Relaxed structures: Ti3GaO

In Ti3GaO, one Ti atom in 18 (site 2 of 2) was replaced by Zr, Nb or Mo. All runs used one cell of 30 atoms, in which the atoms and the lattice relaxed.

Ti3GaO (Cmcm), relaxed in HSE06:
{"group": "Cmcm", "cell": {"a": 3.077, "b": 10.488, "c": 8.228}, "sites": [["Ga", "4c", 0, 0.254, 0.75], ["O", "4a", 0, 0, 0], ["Ti", "4c", 0, 0.0421, 0.25], ["Ti", "8f", 0, 0.3697, 0.0407]]}

Zr substituting for Ti (site 2 of 2) in Ti3GaO (Cmcm), 1 in 18, relaxed in r2SCAN:
30
Lattice="4.6976 5.2928 -0.0071 -4.6976 5.2928 -0.0071 0 -0.0114 8.2282" pbc="T T T"
Zr -3.132 3.873 0.394
Ti 0.028 3.921 0.363
Ti 3.104 3.921 0.363
Ti 1.566 5.796 2.046
Ti -0.003 0.45 2.07
Ga -1.487 2.566 2.091
Ga 1.566 2.583 2.058
Ti -1.563 5.743 2.063
Ga -0.079 7.858 2.084
Ti -3.132 3.895 3.731
Ti 0.018 3.912 3.759
Ti 3.114 3.912 3.759
O -1.573 5.275 4.103
O 1.566 5.292 4.096
O 0.007 10.568 4.096
Ti -3.132 6.661 4.477
Ti -0.008 6.651 4.468
Ti 3.14 6.651 4.468
Ga 1.566 7.966 6.111
Ti -0.007 10.12 6.144
Ga -0.003 2.695 6.169
Ti -1.559 4.827 6.151
Ti 1.566 4.825 6.155
Ga -1.563 7.988 6.162
Ti 0.007 6.661 7.847
Ti 3.125 6.661 7.847
Ti -3.132 6.685 7.85
O -1.522 5.321 8.204
O 1.566 5.289 8.21
O 4.654 5.321 8.204

Zr substituting for Ti (site 2 of 2) in Ti3GaO (Cmcm), 1 in 18, relaxed in PBEsol:
30
Lattice="4.6698 5.2347 -0.0084 -4.6698 5.2347 -0.0084 0 -0.0134 8.2098" pbc="T T T"
Ti 0.026 3.898 0.333
Ti 3.087 3.898 0.333
Zr -3.113 3.836 0.37
Ti 1.557 5.722 2.041
Ti -0.003 0.428 2.064
Ga -1.472 2.558 2.085
Ga 1.557 2.579 2.054
Ti -1.554 5.662 2.055
Ga -0.085 7.793 2.077
Ti -3.113 3.868 3.746
Ti 0.016 3.888 3.781
Ti 3.097 3.888 3.781
O -1.564 5.216 4.092
O 1.557 5.236 4.086
O 0.008 10.45 4.084
Ti -3.113 6.567 4.433
Ti -0.009 6.561 4.427
Ti 3.122 6.561 4.427
Ti -1.551 4.788 6.137
Ti 1.557 4.784 6.14
Ga -1.554 7.877 6.147
Ga 1.557 7.855 6.093
Ti -0.005 10.022 6.129
Ga -0.002 2.642 6.155
Ti -3.113 6.591 7.86
Ti 0.008 6.57 7.854
Ti 3.105 6.57 7.854
O 1.557 5.231 8.191
O -1.515 5.26 8.186
O 4.628 5.26 8.186

Zr substituting for Ti (site 2 of 2) in Ti3GaO (Cmcm), 1 in 18, relaxed in HSE06:
30
Lattice="4.662 5.289 -0.0073 -4.662 5.289 -0.0073 0 -0.0117 8.2105" pbc="T T T"
Zr -3.108 3.876 0.394
Ti 0.029 3.921 0.366
Ti 3.079 3.921 0.366
Ti 1.554 5.788 2.041
Ti -0.006 0.448 2.066
Ga -1.478 2.558 2.087
Ga 1.554 2.571 2.053
Ti -1.548 5.737 2.058
Ga -0.076 7.847 2.079
Ti -3.108 3.899 3.724
Ti 0.02 3.912 3.747
Ti 3.088 3.912 3.747
O -1.56 5.27 4.093
O 1.554 5.286 4.087
O 0.006 10.559 4.085
Ti -0.008 6.641 4.461
Ti 3.116 6.641 4.461
Ti -3.108 6.654 4.47
Ti -1.547 4.827 6.137
Ti 1.554 4.822 6.142
Ga -1.549 7.989 6.149
Ga 1.554 7.968 6.098
Ti -0.007 10.116 6.13
Ga -0.005 2.7 6.156
Ti -3.108 6.677 7.83
Ti 0.007 6.651 7.83
Ti 3.101 6.651 7.83
O -1.512 5.32 8.185
O 1.554 5.286 8.19
O 4.62 5.32 8.185

Nb substituting for Ti (site 2 of 2) in Ti3GaO (Cmcm), 1 in 18, relaxed in r2SCAN:
30
Lattice="4.6523 5.2905 -0.0029 -4.6523 5.2905 -0.0029 0 -0.0047 8.2171" pbc="T T T"
Nb -3.102 3.815 0.411
Ti 0.014 3.897 0.35
Ti 3.088 3.897 0.35
Ti 0.014 0.415 2.042
Ti -1.565 5.705 2.04
Ti 1.551 5.798 2.039
Ga -1.474 2.567 2.085
Ga 1.551 2.577 2.06
Ga -0.077 7.857 2.082
Ti -3.102 3.884 3.709
Ti 0.022 3.918 3.759
Ti 3.08 3.918 3.759
O -1.554 5.272 4.104
O 1.551 5.305 4.096
O 0.003 10.562 4.101
Ti -3.102 6.652 4.466
Ti -0.016 6.665 4.478
Ti 3.117 6.665 4.478
Ga 1.551 7.987 6.126
Ga 0.021 2.707 6.155
Ti -1.549 4.822 6.167
Ti 1.551 4.865 6.163
Ga -1.572 7.998 6.153
Ti -0.001 10.112 6.165
Ti -3.102 6.695 7.864
Ti 0.006 6.718 7.853
Ti 3.096 6.718 7.853
O -1.522 5.315 8.187
O 1.551 5.307 8.209
O 4.624 5.315 8.187

Nb substituting for Ti (site 2 of 2) in Ti3GaO (Cmcm), 1 in 18, relaxed in PBEsol:
30
Lattice="4.6383 5.2203 -0.003 -4.6383 5.2203 -0.003 0 -0.0048 8.1952" pbc="T T T"
Ti 0.011 3.871 0.323
Ti 3.081 3.871 0.323
Nb -3.092 3.8 0.384
Ti 0.009 0.402 2.043
Ti -1.555 5.622 2.04
Ti 1.546 5.701 2.038
Ga -1.478 2.558 2.074
Ga 1.546 2.569 2.05
Ga -0.068 7.778 2.071
Ti -3.092 3.85 3.727
Ti 0.018 3.882 3.774
Ti 3.075 3.882 3.774
O -1.55 5.202 4.095
O 1.546 5.233 4.088
O 0.004 10.423 4.092
Ti -3.092 6.547 4.424
Ti -0.013 6.558 4.439
Ti 3.105 6.558 4.439
Ga 0.02 2.646 6.14
Ti -1.549 4.767 6.148
Ti 1.546 4.809 6.144
Ga -1.566 7.866 6.137
Ga 1.546 7.857 6.112
Ti 0.002 9.988 6.145
Ti -3.092 6.574 7.866
Ti 0.008 6.604 7.855
Ti 3.084 6.604 7.855
O -1.514 5.245 8.17
O 1.546 5.236 8.187
O 4.606 5.245 8.17

Nb substituting for Ti (site 2 of 2) in Ti3GaO (Cmcm), 1 in 18, relaxed in HSE06:
30
Lattice="4.593 5.3195 0.0007 -4.593 5.3195 0.0007 0 0.0009 8.193" pbc="T T T"
O 1.531 5.342 0.004
Ti 0.017 3.891 0.345
Ti 3.045 3.891 0.345
Nb -3.062 3.819 0.408
Ti 0.016 0.41 2.025
Ti -1.547 5.73 2.026
Ti 1.531 5.826 2.025
Ga -1.453 2.567 2.085
Ga 1.531 2.576 2.064
Ga -0.078 7.886 2.086
Ti -3.062 3.914 3.696
Ti 0.027 3.95 3.748
Ti 3.035 3.95 3.748
O -1.534 5.301 4.096
O 1.531 5.341 4.087
O 0.003 10.62 4.097
Ti -3.062 6.681 4.458
Ti -0.018 6.699 4.475
Ti 3.08 6.699 4.475
Ga 0.025 2.741 6.13
Ga -1.556 8.06 6.131
Ga 1.531 8.052 6.109
Ti -1.521 4.861 6.164
Ti 1.531 4.911 6.161
Ti -0.01 10.18 6.165
Ti 0 6.778 7.837
Ti 3.062 6.778 7.837
Ti -3.062 6.765 7.852
O -0.023 0.03 8.166
O -1.508 5.349 8.167

Mo substituting for Ti (site 2 of 2) in Ti3GaO (Cmcm), 1 in 18, relaxed in r2SCAN:
30
Lattice="4.6388 5.2782 -0.0022 -4.6388 5.2782 -0.0022 0 -0.0036 8.2021" pbc="T T T"
O 1.546 5.311 0.003
Ti 0.007 3.882 0.344
Ti 3.085 3.882 0.344
Mo -3.093 3.745 0.414
Ti 0.024 0.389 2.022
Ti -1.57 5.668 2.02
Ti 1.546 5.788 2.034
Ga -1.475 2.566 2.077
Ga 1.546 2.564 2.057
Ga -0.071 7.845 2.075
Ti -3.093 3.875 3.7
Ti 0.023 3.912 3.75
Ti 3.07 3.912 3.75
O -1.548 5.262 4.105
O 1.546 5.299 4.089
O 0.002 10.54 4.103
Ti -3.093 6.635 4.451
Ti -0.02 6.659 4.474
Ti 3.112 6.659 4.474
Ga 0.038 2.708 6.142
Ga -1.584 7.986 6.14
Ga 1.546 7.979 6.117
Ti -1.543 4.806 6.17
Ti 1.546 4.88 6.159
Ti -0.003 10.084 6.168
Ti 0.007 6.735 7.837
Ti 3.085 6.735 7.837
Ti -3.093 6.673 7.854
O -1.518 5.295 8.175
O 4.611 5.295 8.175

Mo substituting for Ti (site 2 of 2) in Ti3GaO (Cmcm), 1 in 18, relaxed in PBEsol:
30
Lattice="4.6237 5.2092 -0.0022 -4.6237 5.2092 -0.0022 0 -0.0035 8.1791" pbc="T T T"
O 1.541 5.24 -0.001
Ti 0.001 3.855 0.318
Ti 3.081 3.855 0.318
Mo -3.082 3.751 0.392
Ti 0.019 0.38 2.025
Ga 1.541 2.557 2.045
Ti -1.56 5.589 2.022
Ti 1.541 5.68 2.034
Ga -1.485 2.554 2.065
Ga -0.056 7.764 2.063
Ti -3.082 3.841 3.714
Ti 0.016 3.876 3.759
Ti 3.066 3.876 3.759
O -1.544 5.194 4.095
O 1.541 5.226 4.083
O 0.003 10.403 4.092
Ti -3.082 6.534 4.412
Ti -0.015 6.554 4.44
Ti 3.098 6.554 4.44
Ga 0.035 2.648 6.127
Ti -1.544 4.752 6.148
Ti 1.541 4.822 6.14
Ga -1.576 7.857 6.125
Ga 1.541 7.855 6.108
Ti 0.002 9.961 6.146
Ti 0.012 6.624 7.837
Ti 3.07 6.624 7.837
Ti -3.082 6.548 7.852
O -1.506 5.228 8.155
O 4.589 5.228 8.155

Mo substituting for Ti (site 2 of 2) in Ti3GaO (Cmcm), 1 in 18, relaxed in HSE06:
30
Lattice="4.5648 5.3179 0.0049 -4.5648 5.3179 0.0049 0 0.0075 8.1806" pbc="T T T"
O 1.522 5.352 0.028
Ti 0.009 3.879 0.341
Ti 3.034 3.879 0.341
Mo -3.043 3.757 0.405
Ti 0.027 0.385 2.002
Ti -1.548 5.703 2.007
Ti 1.522 5.822 2.024
Ga -1.449 2.571 2.08
Ga 1.522 2.568 2.071
Ga -0.072 7.889 2.085
Ti -3.043 3.916 3.693
Ti 0.029 3.951 3.751
Ti 3.014 3.951 3.751
O -1.522 5.303 4.105
O 1.522 5.35 4.087
O 0.001 10.621 4.11
Ti -3.043 6.679 4.446
Ti -0.024 6.713 4.467
Ti 3.067 6.713 4.467
Ga 0.041 2.753 6.116
Ga -1.563 8.071 6.121
Ga 1.522 8.065 6.101
Ti -1.509 4.864 6.177
Ti 1.522 4.946 6.169
Ti -0.013 10.182 6.182
Ti -3.043 6.772 7.85
Ti 0.001 6.813 7.825
Ti 3.042 6.813 7.825
O -1.504 5.345 8.164
O 4.547 5.345 8.164
